Relaxed crystal structures

In2RuMoSe6 (R-3m), relaxed in r2SCAN+rVV10:
{"group": "R-3m", "cell": {"a": 3.939, "c": 51.701}, "sites": [["In", "6c", 0, 0, 0.0576], ["Ru", "3a", 0, 0, 0], ["Mo", "3b", 0, 0, 0.5], ["Se", "6c", 0, 0, 0.1925], ["Se", "6c", 0, 0, 0.3118], ["Se", "6c", 0, 0, 0.4162]]}

In2RuMoSe6 (P-1), relaxed in r2SCAN+rVV10:
{"group": "P-1", "cell": {"a": 6.743, "b": 6.858, "c": 36.635, "alpha": 84.59, "beta": 91.6, "gamma": 119.88}, "sites": [["Mo", "2i", 0.1987, 0.2067, -0.0006], ["Ru", "2i", 0.2533, 0.8111, 0.001], ["Se", "2i", 0.0799, 0.9093, 0.0507], ["Se", "2i", 0.5672, 0.8664, 0.0447], ["Se", "2i", 0.081, 0.4181, 0.0379], ["Se", "2i", 0.5867, 0.3811, 0.0356], ["Mo", "2i", 0.0253, 0.3025, 0.1731], ["Mo", "2i", 0.6274, 0.8886, 0.1743], ["Ru", "2i", 0.0793, -0.0937, 0.1746], ["Ru", "2i", 0.5734, 0.2838, 0.1723], ["Se", "2i", 0.9072, 0.0054, 0.2244], ["Se", "2i", 0.3941, -0.0355, 0.2183], ["Se", "2i", 0.9061, 0.5127, 0.2117], ["Se", "2i", 0.4138, 0.4758, 0.2088], ["Se", "2i", 0.7473, 0.1851, 0.1229], ["Se", "2i", 0.2585, 0.2281, 0.1288], ["Se", "2i", 0.7455, 0.6779, 0.1356], ["Se", "2i", 0.2397, 0.7142, 0.1381], ["Se", "2i", 0.6976, 0.1108, 0.3076], ["Se", "2i", 0.0301, 0.7719, 0.3087], ["Se", "2i", 0.3615, 0.4423, 0.3074], ["In", "2i", 0.3572, 0.0912, 0.3439], ["In", "2i", 0.0239, 0.42, 0.3447], ["In", "2i", 0.6876, 0.7554, 0.3437], ["In", "2i", 0.3466, 0.0464, 0.4202], ["In", "2i", 0.0115, 0.3766, 0.4209], ["In", "2i", 0.6777, 0.7122, 0.4201], ["Se", "2i", 0.6743, 0.0219, 0.4568], ["Se", "2i", 0.0088, 0.6911, 0.4562], ["Se", "2i", 0.3434, 0.3569, 0.4567]]}

In2RuMoSe6 (P1), relaxed in r2SCAN+rVV10:
{"group": "P1", "cell": {"a": 6.755, "b": 6.756, "c": 36.776, "alpha": 84.06, "beta": 91.44, "gamma": 118.68}, "sites": [["Mo", "1a", 0.25, 0.25, 0], ["Mo", "1a", 0.7497, 0.2497, 0.0002], ["Mo", "1a", 0.2497, 0.7509, -0.0004], ["Mo", "1a", 0.7496, 0.7498, -0.0001], ["Se", "1a", 0.0765, 0.3909, 0.0443], ["Se", "1a", 0.5745, 0.3893, 0.0445], ["Se", "1a", 0.0744, 0.8883, 0.0445], ["Se", "1a", 0.5729, 0.8866, 0.0444], ["Se", "1a", 0.0891, 0.4449, 0.9554], ["Se", "1a", 0.5903, 0.4453, 0.9554], ["Se", "1a", 0.0891, 0.9475, 0.9555], ["Se", "1a", 0.5916, 0.9476, 0.9555], ["Mo", "1a", 0.0025, 0.2664, 0.1758], ["Ru", "1a", 0.5902, 0.8545, 0.1755], ["Ru", "1a", 0.0149, 0.8499, 0.1797], ["Ru", "1a", 0.5896, 0.2824, 0.1715], ["Se", "1a", 0.8559, -0.0405, 0.2265], ["Se", "1a", 0.366, -0.0421, 0.2147], ["Se", "1a", 0.879, 0.4683, 0.2169], ["Se", "1a", 0.3942, 0.4522, 0.2082], ["Se", "1a", 0.7397, 0.1636, 0.1249], ["Se", "1a", 0.2371, 0.1762, 0.1344], ["Se", "1a", 0.7263, 0.6624, 0.1365], ["Se", "1a", 0.2153, 0.6848, 0.1426], ["Mo", "1a", 1.0001, 0.7241, 0.826], ["Ru", "1a", 0.4125, 0.1362, 0.8262], ["Ru", "1a", 0.9878, 0.1408, 0.8219], ["Ru", "1a", 0.4134, 0.7081, 0.8302], ["Se", "1a", 0.147, 1.031, 0.7752], ["Se", "1a", 0.6365, 1.0327, 0.787], ["Se", "1a", 0.1239, 0.5226, 0.7847], ["Se", "1a", 0.6086, 0.5383, 0.7935], ["Se", "1a", 0.2628, 0.8263, 0.8767], ["Se", "1a", 0.7658, 0.8148, 0.8672], ["Se", "1a", 0.2762, 0.3284, 0.8651], ["Se", "1a", 0.7876, 0.3061, 0.8591], ["Se", "1a", 0.7056, 0.1241, 0.3094], ["Se", "1a", 0.0408, 0.7895, 0.3097], ["Se", "1a", 0.3724, 0.4576, 0.3084], ["In", "1a", 0.3636, 0.0997, 0.3454], ["In", "1a", 0.0317, 0.429, 0.3455], ["In", "1a", 0.6944, 0.7622, 0.3451], ["In", "1a", 0.3499, 0.049, 0.4215], ["In", "1a", 0.0172, 0.3804, 0.4215], ["In", "1a", 0.682, 0.7132, 0.4212], ["Se", "1a", 0.68, 0.0272, 0.4574], ["Se", "1a", 0.0135, 0.6946, 0.4573], ["Se", "1a", 0.3472, 0.3612, 0.4578], ["Se", "1a", 0.2972, -0.134, 0.6922], ["Se", "1a", -0.038, 0.2006, 0.6919], ["Se", "1a", 0.6304, 0.5325, 0.6933], ["In", "1a", 0.6392, -0.1096, 0.6563], ["In", "1a", -0.029, 0.5611, 0.6562], ["In", "1a", 0.3084, 0.2279, 0.6566], ["In", "1a", 0.6529, -0.0589, 0.5802], ["In", "1a", -0.0144, 0.6097, 0.5802], ["In", "1a", 0.3208, 0.2769, 0.5804], ["Se", "1a", 0.3227, -0.0371, 0.5443], ["Se", "1a", -0.0107, 0.2955, 0.5444], ["Se", "1a", 0.6556, 0.629, 0.5438]]}

In2RuMoSe6 (P-1), relaxed in r2SCAN+rVV10:
{"group": "P-1", "cell": {"a": 6.82, "b": 6.815, "c": 12.612, "alpha": 93.88, "beta": 98.03, "gamma": 118.18}, "sites": [["Mo", "2i", 0.1972, 0.1958, 0], ["Ru", "2i", 0.2201, 0.7901, 0.0114], ["Se", "2i", 0.1312, 0.9781, 0.1535], ["Se", "2i", 0.6233, 0.9594, 0.1213], ["Se", "2i", 0.1283, 0.4654, 0.117], ["Se", "2i", 0.6358, 0.4331, 0.0904], ["In", "2i", 0.5478, 0.7707, 0.5002], ["Se", "2i", 0.5309, 0.5364, 0.6566], ["Se", "2i", 0.8355, 0.1988, 0.5087], ["In", "2i", 0.8611, 0.4232, 0.2993]]}

In2RuMoSe6 (P1), relaxed in r2SCAN+rVV10:
{"group": "P1", "cell": {"a": 6.753, "b": 6.876, "c": 36.614, "alpha": 85.12, "beta": 93, "gamma": 120.38}, "sites": [["Mo", "1a", 0.25, 0.25, 0], ["Mo", "1a", 0.7509, 0.2499, 0.0002], ["Mo", "1a", 0.2501, 0.7496, -0.0002], ["Mo", "1a", 0.7502, 0.7492, 0], ["Se", "1a", 0.0893, 0.3996, 0.0448], ["Se", "1a", 0.587, 0.398, 0.0445], ["Se", "1a", 0.0886, 0.8987, 0.0446], ["Se", "1a", 0.5869, 0.8976, 0.0445], ["Se", "1a", 0.0812, 0.4351, 0.9554], ["Se", "1a", 0.5816, 0.4345, 0.9554], ["Se", "1a", 0.0813, 0.9369, 0.9554], ["Se", "1a", 0.5836, 0.937, 0.9556], ["Ru", "1a", 0.0496, 0.3202, 0.1738], ["Ru", "1a", 0.6526, 0.872, 0.1735], ["Ru", "1a", 0.0492, 0.8198, 0.1741], ["Ru", "1a", 0.6525, 0.3719, 0.1735], ["Se", "1a", 0.9443, -0.0012, 0.2193], ["Se", "1a", 0.4366, -0.0014, 0.2083], ["Se", "1a", 0.9439, 0.4953, 0.2193], ["Se", "1a", 0.4381, 0.4992, 0.2086], ["Se", "1a", 0.7582, 0.195, 0.1282], ["Se", "1a", 0.2642, 0.1925, 0.1387], ["Se", "1a", 0.7581, 0.695, 0.1283], ["Se", "1a", 0.2644, 0.6935, 0.1387], ["Mo", "1a", 0.9563, 0.6997, 0.8254], ["Mo", "1a", 0.3554, 0.1147, 0.8243], ["Ru", "1a", 0.9024, 0.0961, 0.8236], ["Ru", "1a", 0.4096, 0.7191, 0.8261], ["Se", "1a", 0.0654, 0.99, 0.7741], ["Se", "1a", 0.5784, 1.0319, 0.7801], ["Se", "1a", 0.0678, 0.4852, 0.7867], ["Se", "1a", 0.5603, 0.5217, 0.7898], ["Se", "1a", 0.2457, 0.824, 0.8754], ["Se", "1a", 0.7349, 0.7845, 0.8695], ["Se", "1a", 0.2442, 0.3296, 0.863], ["Se", "1a", 0.7511, 0.2932, 0.8605], ["Se", "1a", 0.5632, 0.0212, 0.306], ["Se", "1a", -0.1061, 0.6846, 0.3072], ["Se", "1a", 0.2282, 0.354, 0.3062], ["In", "1a", 0.2323, 0.0093, 0.3424], ["In", "1a", -0.1031, 0.338, 0.343], ["In", "1a", 0.5616, 0.6746, 0.3427], ["In", "1a", 0.2367, -0.0237, 0.4187], ["In", "1a", -0.098, 0.3074, 0.4192], ["In", "1a", 0.5675, 0.642, 0.419], ["Se", "1a", 0.5712, -0.0429, 0.4553], ["Se", "1a", -0.0946, 0.6251, 0.4548], ["Se", "1a", 0.2388, 0.2903, 0.4552], ["Se", "1a", 0.2509, -0.1368, 0.6909], ["Se", "1a", -0.0816, 0.2019, 0.6898], ["Se", "1a", 0.587, 0.5315, 0.6912], ["In", "1a", 0.5825, -0.1243, 0.6547], ["In", "1a", -0.0843, 0.547, 0.6538], ["In", "1a", 0.2524, 0.2117, 0.6548], ["In", "1a", 0.5776, -0.0912, 0.5784], ["In", "1a", -0.0875, 0.5787, 0.5777], ["In", "1a", 0.2465, 0.2433, 0.5784], ["Se", "1a", 0.2436, -0.0707, 0.5418], ["Se", "1a", -0.0909, 0.2603, 0.5424], ["Se", "1a", 0.5745, 0.5945, 0.5418]]}

In2RuMoSe6 (P1), no spin, relaxed in r2SCAN+rVV10:
{"group": "P1", "cell": {"a": 6.791, "b": 6.831, "c": 36.67, "alpha": 84.76, "beta": 91.05, "gamma": 120.23}, "sites": [["Mo", "1a", 0.25, 0.25, 0], ["Mo", "1a", 0.7499, 0.25, 0.0003], ["Mo", "1a", 0.2496, 0.7499, -0.0001], ["Mo", "1a", 0.7496, 0.7497, 0.0003], ["Se", "1a", 0.0758, 0.3911, 0.0447], ["Se", "1a", 0.5738, 0.39, 0.0447], ["Se", "1a", 0.0758, 0.8908, 0.0447], ["Se", "1a", 0.573, 0.8898, 0.0446], ["Se", "1a", 0.0913, 0.4423, 0.9555], ["Se", "1a", 0.5939, 0.4436, 0.9556], ["Se", "1a", 0.0909, 0.9424, 0.9556], ["Se", "1a", 0.594, 0.9441, 0.9555], ["Ru", "1a", 0.0014, 0.2606, 0.1756], ["Ru", "1a", 0.5879, 0.8384, 0.175], ["Mo", "1a", -0.0061, 0.8159, 0.1767], ["Ru", "1a", 0.6137, 0.3431, 0.1743], ["Se", "1a", 0.8502, -0.0588, 0.225], ["Se", "1a", 0.3828, -0.0258, 0.2123], ["Se", "1a", 0.8993, 0.4645, 0.2198], ["Se", "1a", 0.3773, 0.4535, 0.2077], ["Se", "1a", 0.7187, 0.1655, 0.1296], ["Se", "1a", 0.2454, 0.1752, 0.1367], ["Se", "1a", 0.7262, 0.6835, 0.1286], ["Se", "1a", 0.2136, 0.6581, 0.1408], ["Ru", "1a", 0.9924, 0.7367, 0.8263], ["Ru", "1a", 0.4061, 0.1589, 0.827], ["Mo", "1a", 1, 0.1815, 0.8253], ["Ru", "1a", 0.3805, 0.6545, 0.8276], ["Se", "1a", 0.144, 1.0563, 0.7769], ["Se", "1a", 0.6114, 1.0233, 0.7896], ["Se", "1a", 0.0952, 0.5332, 0.7821], ["Se", "1a", 0.6165, 0.5438, 0.7942], ["Se", "1a", 0.275, 0.8317, 0.8723], ["Se", "1a", 0.749, 0.8224, 0.8652], ["Se", "1a", 0.2678, 0.3141, 0.8733], ["Se", "1a", 0.7805, 0.3392, 0.8611], ["Se", "1a", 0.7019, 0.1109, 0.3095], ["Se", "1a", 0.0372, 0.7774, 0.3092], ["Se", "1a", 0.37, 0.4455, 0.3082], ["In", "1a", 0.362, 0.0932, 0.3452], ["In", "1a", 0.0311, 0.424, 0.3452], ["In", "1a", 0.6946, 0.7558, 0.3451], ["In", "1a", 0.3464, 0.047, 0.4214], ["In", "1a", 0.0153, 0.3796, 0.4214], ["In", "1a", 0.6794, 0.711, 0.4213], ["Se", "1a", 0.673, 0.0235, 0.4572], ["Se", "1a", 0.0064, 0.6901, 0.4574], ["Se", "1a", 0.3397, 0.3566, 0.4579], ["Se", "1a", 0.2936, -0.1123, 0.6924], ["Se", "1a", -0.0417, 0.2212, 0.6927], ["Se", "1a", 0.6255, 0.5531, 0.6937], ["In", "1a", 0.6334, -0.0946, 0.6567], ["In", "1a", -0.0355, 0.5746, 0.6567], ["In", "1a", 0.3009, 0.2428, 0.6568], ["In", "1a", 0.649, -0.0484, 0.5805], ["In", "1a", -0.0198, 0.619, 0.5805], ["In", "1a", 0.3161, 0.2876, 0.5806], ["Se", "1a", 0.3225, -0.0249, 0.5447], ["Se", "1a", -0.0109, 0.3086, 0.5445], ["Se", "1a", 0.6558, 0.642, 0.544]]}

In2RuMoSe6 (P-1), relaxed in r2SCAN+rVV10:
{"group": "P-1", "cell": {"a": 10.044, "b": 7.134, "c": 6.99, "alpha": 91.1, "beta": 79.29, "gamma": 97.81}, "sites": [["Mo", "2i", 0.113, 0.1284, 0.0329], ["Ru", "2i", 0.1233, 0.7115, 0.0501], ["Se", "2i", 0.9707, 0.8994, 0.2734], ["Se", "2i", -0.0034, 0.3928, 0.2085], ["Se", "2i", 0.3094, 0.949, 0.893], ["Se", "2i", 0.2747, 0.4552, 0.9058], ["Se", "2i", 0.3166, 0.212, 0.2576], ["Se", "2i", 0.2133, 0.6924, 0.3773], ["In", "2i", 0.3554, 0.9723, 0.501], ["In", "2i", 0.3557, 0.469, 0.5197]]}

Al2RuMoSe6 (P-1), no spin, relaxed in r2SCAN+rVV10:
{"group": "P-1", "cell": {"a": 9.799, "b": 7.086, "c": 6.495, "alpha": 89.25, "beta": 83.59, "gamma": 99.33}, "sites": [["Mo", "2i", 0.1196, 0.1353, 0.0037], ["Ru", "2i", 0.1381, 0.7106, 0.0179], ["Se", "2i", 1.0244, 0.8868, 0.2898], ["Se", "2i", 0.0313, 0.3973, 0.2182], ["Se", "2i", 0.2953, 0.9633, 0.7925], ["Se", "2i", 0.266, 0.4576, 0.8281], ["Se", "2i", 0.3449, 0.2186, 0.2295], ["Se", "2i", 0.3531, 0.7254, 0.2304], ["Al", "2i", 0.261, 0.9482, 0.4382], ["Al", "2i", 0.3682, 0.4741, 0.4701]]}

In2RuMoSe6 (P-1), relaxed in r2SCAN+rVV10:
{"group": "P-1", "cell": {"a": 9.893, "b": 7.195, "c": 7.003, "alpha": 86.7, "beta": 79.44, "gamma": 102.5}, "sites": [["Mo", "2i", 0.1166, 0.1374, 0.0228], ["Ru", "2i", 0.1299, 0.7152, 0.0401], ["Se", "2i", -0.0147, 0.8708, 0.2743], ["Se", "2i", 0.0003, 0.3682, 0.2177], ["Se", "2i", 0.3067, 0.9822, 0.8399], ["Se", "2i", 0.2765, 0.4827, 0.8718], ["Se", "2i", 0.3148, 0.1986, 0.2498], ["Se", "2i", 0.3272, 0.7244, 0.2391], ["In", "2i", 0.2297, 0.908, 0.5108], ["In", "2i", 0.3554, 0.4632, 0.4877]]}

In2RuMoSe6 (P-1), no spin, relaxed in r2SCAN+rVV10:
{"group": "P-1", "cell": {"a": 6.763, "b": 6.803, "c": 36.913, "alpha": 79.29, "beta": 91.36, "gamma": 118.47}, "sites": [["Mo", "2i", 0.221, 0.1928, -0.0028], ["Mo", "2i", 0.2804, 0.8066, 0.0022], ["Se", "2i", 0.0598, 0.8565, 0.0505], ["Se", "2i", 0.5559, 0.8548, 0.0509], ["Se", "2i", 0.0691, 0.3749, 0.0373], ["Se", "2i", 0.5655, 0.3743, 0.0376], ["Mo", "2i", 0.0971, 0.4636, 0.1722], ["Ru", "2i", 0.6851, 1.0514, 0.1725], ["Ru", "2i", 0.1092, 0.0447, 0.1767], ["Ru", "2i", 0.6857, 0.4825, 0.1679], ["Se", "2i", 0.9375, 0.1293, 0.2236], ["Se", "2i", 0.4512, 0.1344, 0.2118], ["Se", "2i", 0.9617, 0.6411, 0.2137], ["Se", "2i", 0.4796, 0.6302, 0.2049], ["Se", "2i", 0.8472, 0.3873, 0.121], ["Se", "2i", 0.3427, 0.3948, 0.1308], ["Se", "2i", 0.8326, 0.882, 0.1335], ["Se", "2i", 0.3201, 0.9009, 0.1395], ["Se", "2i", 0.7608, 0.2415, 0.3072], ["Se", "2i", 0.0959, 0.9065, 0.3075], ["Se", "2i", 0.4278, 0.5757, 0.3061], ["In", "2i", 0.4075, 0.1962, 0.3432], ["In", "2i", 0.0756, 0.5254, 0.3433], ["In", "2i", 0.7384, 0.8589, 0.3429], ["In", "2i", 0.3718, 0.1005, 0.4201], ["In", "2i", 0.0391, 0.4318, 0.4202], ["In", "2i", 0.704, 0.7647, 0.4199], ["Se", "2i", 0.6927, 0.0577, 0.4561], ["Se", "2i", 0.0263, 0.7252, 0.456], ["Se", "2i", 0.3598, 0.3914, 0.4566]]}

In2RuMoSe6 (P21/c), relaxed in r2SCAN+rVV10:
{"group": "P2_1/c", "cell": {"a": 16.997, "b": 7.259, "c": 15.651, "beta": 105.24}, "sites": [["In", "4e", 0.0668, 0.2035, 0.3362], ["In", "4e", 0.0911, 0.0787, 0.5784], ["In", "4e", 0.1732, 0.7466, 0.3616], ["In", "4e", 0.3071, 0.7072, 0.5546], ["Ru", "4e", 0.2293, 0.2444, 0.3722], ["Ru", "4e", 0.4765, 0.2459, 0.2492], ["Mo", "4e", 0.3534, 0.0648, 0.8106], ["Mo", "4e", 0.3542, 0.0547, 0.3128], ["Se", "4e", 0.0144, 0.6584, 0.8161], ["Se", "4e", 0.0205, 0.7429, 0.5504], ["Se", "4e", 0.1898, 0.0251, 0.9811], ["Se", "4e", 0.1977, 0.0261, 0.7529], ["Se", "4e", 0.2, 0.0111, 0.253], ["Se", "4e", 0.2096, 0.0121, 0.4938], ["Se", "4e", 0.333, 0.2409, 0.1763], ["Se", "4e", 0.3482, 0.7431, 0.4089], ["Se", "4e", 0.3693, 0.7477, 0.2214], ["Se", "4e", 0.3755, 0.2493, 0.446], ["Se", "4e", 0.4936, 0.004, 0.6401], ["Se", "4e", 0.4947, 0.5039, 0.6413]]}
